Relaxed structures: SrAl2Ge2O8

The amount of Ga in SrAl2Ge2O8 was varied, by putting it in place of one Ge atom in cells of 52 and 26 atoms. In each cell the atoms and the lattice relaxed.

Ga substituting for Ge in SrAl2Ge2O8 (P-3), 12.5% Ga, spin-polarized, relaxed in r2SCAN:
52
Lattice="5.3161 0.0085 7.7797 -5.3146 0.0325 7.7787 5.3361 -9.2269 -0.0235" pbc="T T T"
O 4.296 -7.483 1.596
O 1.605 -2.808 1.551
O 2.354 -7.55 3.84
O 5.285 -6.181 3.888
O -0.033 -3.175 3.907
O 2.672 -1.516 3.889
Al 2.607 -7.661 5.576
Al 7.983 -7.628 5.575
Ge 5.303 -6.149 5.588
Al 0.049 -3.051 5.617
Al 5.323 -3.063 5.58
Ge -2.628 -1.505 5.565
Ge 2.679 -1.475 5.59
Ga 0.039 -6.111 5.731
O 3.308 -9.186 6.123
O 8.578 -9.172 6.221
O 6.331 -7.435 6.199
O 3.677 -6.402 6.206
O 5.857 -4.614 6.249
O -1.578 -2.733 6.246
O 1.053 -1.719 6.205
O 1.053 -7.489 6.33
O 0.655 -4.512 6.334
O 3.723 -2.73 6.255
Sr 2.667 -4.587 7.75
Sr -2.619 -4.537 7.715
Sr -0.017 -0.003 7.741
Sr 5.315 -0.026 7.771
O 6.967 -6.443 9.167
O 4.305 -7.418 9.295
O 1.635 -6.399 9.312
O -0.586 -4.611 9.319
O 4.745 -4.622 9.341
O 1.604 -2.804 9.299
O -1.046 -1.817 9.292
O 4.273 -1.84 9.318
O -3.213 0.03 9.31
O 2.079 -0.001 9.299
Ge 2.681 -7.664 9.944
Ge 7.962 -7.688 9.912
Al 5.383 -6.162 9.866
Al 2.651 -1.544 9.949
Al 0.015 -6.139 9.969
Ge -0.007 -3.076 9.954
Ge 5.318 -3.083 9.988
Al -2.65 -1.512 9.969
O 2.755 -7.607 11.642
O 5.642 -6.097 11.629
O 2.673 -1.474 11.646
O 0.013 -3.054 11.655
O 3.621 -6.289 14.001
O 1.087 -1.79 14.016

Ga substituting for Ge in SrAl2Ge2O8 (P-3), 12.5% Ga, spin-polarized, relaxed in PBEsol:
52
Lattice="5.3098 0.0111 7.7857 -5.3076 0.0364 7.7842 5.3307 -9.2207 -0.0272" pbc="T T T"
O 1.619 -2.831 1.537
O 4.298 -7.494 1.593
O 2.321 -7.547 3.84
O 5.253 -6.192 3.897
O -0.053 -3.177 3.903
O 2.667 -1.528 3.892
Al 2.6 -7.641 5.596
Al 7.978 -7.626 5.581
Ge 5.303 -6.14 5.603
Al 5.315 -3.057 5.588
Al 0.042 -3.046 5.619
Ge -2.631 -1.489 5.57
Ge 2.673 -1.478 5.6
Ga 0.044 -6.1 5.696
O 3.322 -9.166 6.136
O 8.587 -9.169 6.235
O 6.322 -7.442 6.218
O 3.666 -6.374 6.227
O 1.034 -1.698 6.217
O 5.881 -4.603 6.261
O 0.657 -4.505 6.346
O 3.705 -2.752 6.27
O -1.594 -2.739 6.253
O 1.045 -7.479 6.354
Sr -2.602 -4.541 7.711
Sr -0.02 0.007 7.749
Sr 2.648 -4.589 7.755
Sr 5.312 -0.012 7.775
O 6.961 -6.419 9.15
O 4.315 -7.424 9.296
O 1.64 -6.38 9.314
O -0.598 -4.606 9.318
O 4.716 -4.622 9.333
O 1.62 -2.815 9.298
O -1.032 -1.796 9.288
O 4.283 -1.815 9.309
O -3.224 0.028 9.304
O 2.057 0.001 9.285
Ge 2.682 -7.66 9.946
Ge 7.942 -7.676 9.898
Al 5.379 -6.152 9.899
Al 2.655 -1.536 9.949
Al 0.016 -6.132 9.979
Ge -0.002 -3.069 9.957
Ge 5.313 -3.085 9.981
Al -2.646 -1.513 9.972
O 2.75 -7.608 11.649
O 5.711 -6.103 11.636
O 2.675 -1.417 11.65
O 0.032 -3.051 11.664
O 3.618 -6.269 14.007
O 1.068 -1.754 14.031

Ga substituting for Ge in SrAl2Ge2O8 (P-3), 25% Ga, spin-polarized, relaxed in r2SCAN:
26
Lattice="-5.3337 0 0 2.6669 4.6191 0 0 0 -15.5489" pbc="T T T"
O -3.224 0.002 -14.009
O -1.057 1.826 -14.009
O -3.72 2.791 -14.009
Ge -2.667 1.54 -13.368
Al 0 3.079 -13.358
O -2.667 1.54 -11.663
O 0 3.079 -11.651
Al -2.667 1.54 -9.966
Ge 0 3.079 -9.956
O 1.051 1.827 -9.296
O -1.61 2.796 -9.296
O 0.559 4.616 -9.296
Sr 0 0 -7.809
O -3.238 0.009 -6.264
O -1.055 1.81 -6.264
O -3.707 2.8 -6.264
Ge -2.667 1.54 -5.607
Al 0 3.079 -5.635
O -2.667 1.54 -3.9
O 0 3.079 -3.913
Al -2.667 1.54 -2.162
Ga 0 3.079 -2.094
O -1.983 0.054 -1.525
O -4.295 1.69 -1.525
O -1.722 2.875 -1.525
Sr 0 0 0.001

Ga substituting for Ge in SrAl2Ge2O8 (P-3), 25% Ga, spin-polarized, relaxed in PBEsol:
26
Lattice="-5.3292 0 0 2.6646 4.6152 0 0 0 -15.5631" pbc="T T T"
O -3.242 0.001 -14.033
O -1.044 1.807 -14.033
O -3.708 2.807 -14.033
Ge -2.665 1.538 -13.386
Al 0 3.077 -13.373
O -2.665 1.538 -11.674
O 0 3.077 -11.661
Al -2.665 1.538 -9.971
Ge 0 3.077 -9.959
O 1.041 1.806 -9.293
O -1.621 2.811 -9.293
O 0.58 4.614 -9.293
Sr 0 0 -7.813
O -3.255 0.007 -6.282
O -1.043 1.792 -6.282
O -3.695 2.816 -6.282
Ge -2.665 1.538 -5.619
Al 0 3.077 -5.638
O -2.665 1.538 -3.901
O 0 3.077 -3.916
Al -2.665 1.538 -2.153
Ga 0 3.077 -2.096
O -1.966 0.053 -1.516
O -4.301 1.676 -1.516
O -1.727 2.887 -1.516
Sr 0 0 -0.009
